Relaxed structures: Cmcm BaZnOS(010) on C2/c BiVO4(11-1)

4 cells of BaZnOS(010) on 3 of BiVO4(11-1), with [201] along [3-12]; the film is strained by +3.7% and −2.4% in the plane and +0.3% along its normal. The learned potential PET-MAD placed the film on the substrate, for up to three pairs of terminations. DFT then relaxed up to 6 Å on each side of the interface, with the rest of the substrate held and the rest of the film rigid, and the same atoms of each slab alone.

The interface (24 Ba, 24 Bi, 120 O, 24 S, 24 V and 24 Zn atoms), relaxed in r2SCAN+rVV10:
240
Lattice="7.6757 6.3216 0 -7.6774 6.3216 0 0 0 50.4" pbc="T T F"
O -4.268 4.453 6.534
O 0.85 4.453 6.534
O -1.71 10.774 6.534
Bi -2.593 6.333 6.754
Bi 2.524 6.333 6.754
Bi 7.642 6.333 6.754
O -0.629 2.168 6.937
O -3.189 8.49 6.937
O 1.929 8.49 6.937
O -5.845 7.436 7.391
O -0.727 7.436 7.391
O 4.391 7.436 7.391
V -0.108 3.641 7.603
V -2.668 9.962 7.603
V 2.45 9.962 7.603
O -1.535 4.681 7.889
O 3.582 4.681 7.889
O 1.023 11.002 7.889
O -3.68 6.241 8.604
O 1.437 6.241 8.604
O 6.555 6.241 8.604
V -5.091 7.29 8.891
V 0.026 7.29 8.891
V 5.144 7.29 8.891
O 0.704 3.413 9.147
O -1.855 9.735 9.147
O 3.262 9.734 9.147
O -1.863 2.368 9.661
O -4.423 8.69 9.661
O 0.695 8.689 9.661
O -6.276 6.695 9.923
O -1.158 6.695 9.923
O 3.959 6.695 9.923
Bi -2.598 4.568 9.993
Bi 2.519 4.568 9.993
Bi -0.04 10.89 9.993
Bi -0.018 2.014 11.226
Bi -2.578 8.335 11.226
Bi 2.539 8.335 11.226
O -3.87 6.221 11.363
O 1.248 6.221 11.363
O 6.366 6.221 11.363
O -0.72 4.277 11.577
O 4.397 4.277 11.577
O 1.838 10.598 11.577
O -3.279 3.327 11.997
O 1.839 3.327 11.997
O -0.721 9.649 11.997
V -5.115 5.631 12.375
V 0.003 5.631 12.375
V 5.121 5.631 12.375
O -6.386 6.762 12.654
O -1.268 6.762 12.654
O 3.85 6.762 12.654
O -1.285 1.874 13.256
O -3.845 8.196 13.256
O 1.273 8.196 13.256
V -2.556 3.005 13.535
V 2.562 3.005 13.535
V 0.002 9.327 13.535
O -4.392 5.309 13.913
O 0.726 5.309 13.913
O 5.844 5.309 13.913
O -1.833 4.359 14.333
O 3.285 4.359 14.333
O 0.725 10.681 14.333
O 1.291 2.45 14.56
O -1.269 8.772 14.56
O 3.849 8.772 14.56
Bi 0.003 0.347 14.71
Bi -2.557 6.668 14.71
Bi 2.561 6.668 14.71
Bi 0.002 4.034 15.874
Bi -2.558 10.355 15.874
Bi 2.56 10.355 15.874
O -1.286 1.93 16.025
O -3.845 8.252 16.025
O 1.272 8.252 16.025
O -5.84 6.343 16.251
O -0.722 6.343 16.251
O 4.396 6.343 16.251
O -3.281 5.393 16.671
O 1.837 5.393 16.671
O -0.723 11.714 16.671
V -5.116 7.697 17.049
V 0.001 7.697 17.049
V 5.119 7.697 17.049
O 1.29 2.506 17.328
O -1.27 8.828 17.328
O 3.848 8.828 17.328
O -1.287 3.94 17.93
O 3.831 3.94 17.93
O 1.271 10.261 17.93
V -2.558 5.071 18.209
V 2.56 5.071 18.209
V 0 11.393 18.209
O -4.393 7.375 18.588
O 0.724 7.375 18.588
O 5.842 7.375 18.588
O -6.948 6.419 18.995
O -1.869 6.424 18.965
O 3.24 6.434 19.04
O 1.307 4.471 19.202
O -3.896 4.568 19.185
Bi 0.013 2.456 19.313
O -1.203 10.8 19.286
Bi 2.594 8.662 19.417
Bi -2.506 8.811 19.411
Bi -5.046 6.162 20.41
O -1.239 3.984 20.624
Bi 0.019 6.167 20.589
Bi 5.166 6.169 20.692
O 1.795 2.075 20.8
O 3.914 3.947 20.756
O 4.406 8.342 20.876
O -0.774 8.426 20.929
O 1.271 10.408 21.008
O -3.275 7.34 21.368
O 1.761 7.453 21.437
V 2.498 3.43 21.61
V -2.464 3.395 21.659
O -0.807 1.07 21.762
O -3.701 4.538 21.788
O 1.25 4.606 21.844
V -0.075 9.747 21.825
O -1.358 10.902 22.175
O 3.844 6.003 22.625
O -1.069 6.08 22.71
V -2.557 7.006 22.921
V 2.53 7.114 22.99
O 2.902 3 23.171
O -1.795 3.284 23.208
O 0.519 9.331 23.33
V -0.331 0.808 23.423
O -6.628 6.12 23.473
Bi 2.481 10.57 23.622
O -2.283 8.397 23.834
O 3.235 8.452 23.779
Bi 0.037 4.428 23.884
O -3.649 6.147 23.883
Bi 4.99 4.437 23.954
O 1.491 6.459 24.11
O 6.076 6.474 24.346
O 0.262 2.095 24.44
Ba -5.073 7.74 25.282
S 2.695 4.416 26.127
S -1.214 4.65 26.205
S -1.197 10.434 26.197
S -5.08 4.588 26.267
Ba -1.141 1.204 27.079
Ba 2.614 7.539 27.061
Zn -3.129 4.416 27.438
Zn 0.756 4.404 27.402
Ba -1.264 7.558 27.434
Zn 4.564 4.336 27.455
Zn 0.67 10.705 27.454
O -3.123 2.699 28.376
O 0.814 6.03 28.548
O 4.547 6.038 28.462
O 0.793 9.061 28.539
O 0.556 2.861 28.576
O 0.492 12.231 28.641
O -3.01 5.854 28.765
O -3.025 9.198 28.765
Zn 0.751 1.24 29.686
Zn 4.576 7.553 29.745
Zn -3.238 7.534 29.81
Zn 0.782 7.548 29.856
Ba 2.634 4.342 29.98
Ba -5.057 4.447 30
Ba -1.184 4.36 30.045
Ba -1.223 10.75 30.074
S -1.205 1.258 31.043
S -1.193 7.544 31.041
S -5.104 7.547 31.088
S 2.692 7.576 31.074
S -3.126 4.399 32.548
S 0.712 4.399 32.548
S 4.55 4.399 32.548
S 0.711 10.72 32.548
Ba 0.712 1.238 33.643
Ba -3.127 7.56 33.643
Ba 0.711 7.56 33.643
Ba 4.55 7.56 33.643
Zn -5.045 4.399 33.799
Zn -1.207 4.399 33.799
Zn 2.631 4.399 33.799
Zn -1.208 10.72 33.799
O -1.207 2.819 35.038
O 2.631 2.819 35.038
O -5.046 5.979 35.038
O -1.208 5.979 35.038
O 2.631 5.979 35.038
O 6.469 5.979 35.038
O -1.208 9.14 35.038
O 2.631 9.14 35.038
Zn -1.207 1.238 36.277
Zn -5.046 7.559 36.277
Zn -1.208 7.559 36.277
Zn 2.63 7.559 36.277
Ba -3.126 4.399 36.434
Ba 0.712 4.399 36.434
Ba 4.55 4.399 36.434
Ba 0.711 10.72 36.434
S 0.712 1.238 37.529
S -3.127 7.56 37.529
S 0.711 7.56 37.529
S 4.549 7.56 37.529
S -5.045 4.399 38.989
S -1.207 4.399 38.989
S 2.631 4.399 38.989
S -1.208 10.72 38.989
Ba -1.203 1.242 40.114
Ba -5.042 7.564 40.114
Ba -1.204 7.564 40.114
Ba 2.634 7.564 40.114
Zn -3.127 4.399 40.215
Zn 0.712 4.399 40.215
Zn 4.55 4.399 40.215
Zn 0.711 10.72 40.215
O -3.131 2.859 41.483
O 0.707 2.859 41.483
O -6.968 5.93 41.493
O -3.13 5.93 41.493
O 0.708 5.93 41.493
O 4.547 5.93 41.493
O -3.132 9.18 41.483
O 0.707 9.18 41.483
Zn 0.71 1.235 42.754
Ba -5.044 4.395 42.79
Ba -1.206 4.395 42.79
Ba 2.632 4.395 42.79
Zn -3.129 7.557 42.754
Zn 0.71 7.557 42.754
Zn 4.548 7.557 42.754
Ba -1.207 10.717 42.79
S -1.207 1.24 43.941
S -5.046 7.561 43.941
S -1.208 7.561 43.941
S 2.63 7.561 43.941

The strained slab of Cmcm BaZnOS(010) alone (24 Ba, 24 O, 24 S and 24 Zn atoms), relaxed in r2SCAN+rVV10:
96
Lattice="7.6757 6.3216 0 -7.6774 6.3216 0 0 0 32" pbc="T T F"
S -5.061 4.397 7.109
S -1.222 4.397 7.109
S 2.616 4.397 7.109
S -1.223 10.719 7.109
Ba -1.222 1.233 8.266
Zn -3.142 4.396 8.298
Zn 0.696 4.396 8.298
Zn 4.534 4.396 8.298
Ba -5.061 7.555 8.266
Ba -1.223 7.555 8.266
Ba 2.615 7.555 8.266
Zn 0.695 10.717 8.298
O -3.141 2.767 9.562
O 0.697 2.767 9.562
O -6.982 6.026 9.564
O -3.144 6.026 9.564
O 0.694 6.026 9.564
O 4.532 6.026 9.564
O -3.142 9.089 9.562
O 0.696 9.089 9.562
Zn 0.698 1.237 10.843
Zn -3.141 7.558 10.843
Zn 0.697 7.558 10.843
Zn 4.535 7.558 10.843
Ba -5.059 4.398 10.929
Ba -1.221 4.398 10.929
Ba 2.617 4.398 10.929
Ba -1.222 10.72 10.929
S -1.221 1.234 12.075
S -5.06 7.555 12.075
S -1.222 7.555 12.075
S 2.616 7.555 12.075
S -3.14 4.397 13.497
S 0.698 4.397 13.497
S 4.536 4.397 13.497
S 0.697 10.718 13.497
Ba 0.698 1.237 14.592
Ba -3.141 7.558 14.592
Ba 0.697 7.558 14.592
Ba 4.535 7.558 14.592
Zn -5.059 4.397 14.749
Zn -1.221 4.397 14.749
Zn 2.617 4.397 14.749
Zn -1.222 10.719 14.749
O -1.221 2.817 15.987
O 2.617 2.817 15.987
O -5.06 5.977 15.987
O -1.222 5.977 15.987
O 2.617 5.977 15.987
O 6.455 5.977 15.987
O -1.222 9.139 15.987
O 2.617 9.139 15.987
Zn -1.221 1.236 17.227
Zn -5.06 7.558 17.227
Zn -1.222 7.558 17.227
Zn 2.616 7.558 17.227
Ba -3.14 4.397 17.383
Ba 0.698 4.397 17.383
Ba 4.536 4.397 17.383
Ba 0.697 10.719 17.383
S 0.698 1.236 18.478
S -3.141 7.558 18.478
S 0.697 7.558 18.478
S 4.535 7.558 18.478
S -5.059 4.397 19.938
S -1.221 4.397 19.938
S 2.617 4.397 19.938
S -1.222 10.718 19.938
Ba -1.217 1.24 21.064
Ba -5.056 7.562 21.064
Ba -1.218 7.562 21.064
Ba 2.62 7.562 21.064
Zn -3.141 4.397 21.164
Zn 0.698 4.397 21.164
Zn 4.536 4.397 21.164
Zn 0.697 10.718 21.164
O -3.145 2.857 22.433
O 0.693 2.857 22.433
O -6.982 5.928 22.442
O -3.144 5.928 22.442
O 0.694 5.928 22.442
O 4.533 5.928 22.442
O -3.146 9.178 22.433
O 0.693 9.178 22.433
Zn 0.696 1.233 23.704
Ba -5.058 4.394 23.74
Ba -1.22 4.394 23.74
Ba 2.618 4.394 23.74
Zn -3.143 7.555 23.704
Zn 0.696 7.555 23.704
Zn 4.534 7.555 23.704
Ba -1.221 10.715 23.74
S -1.221 1.238 24.891
S -5.06 7.559 24.891
S -1.222 7.559 24.891
S 2.616 7.559 24.891
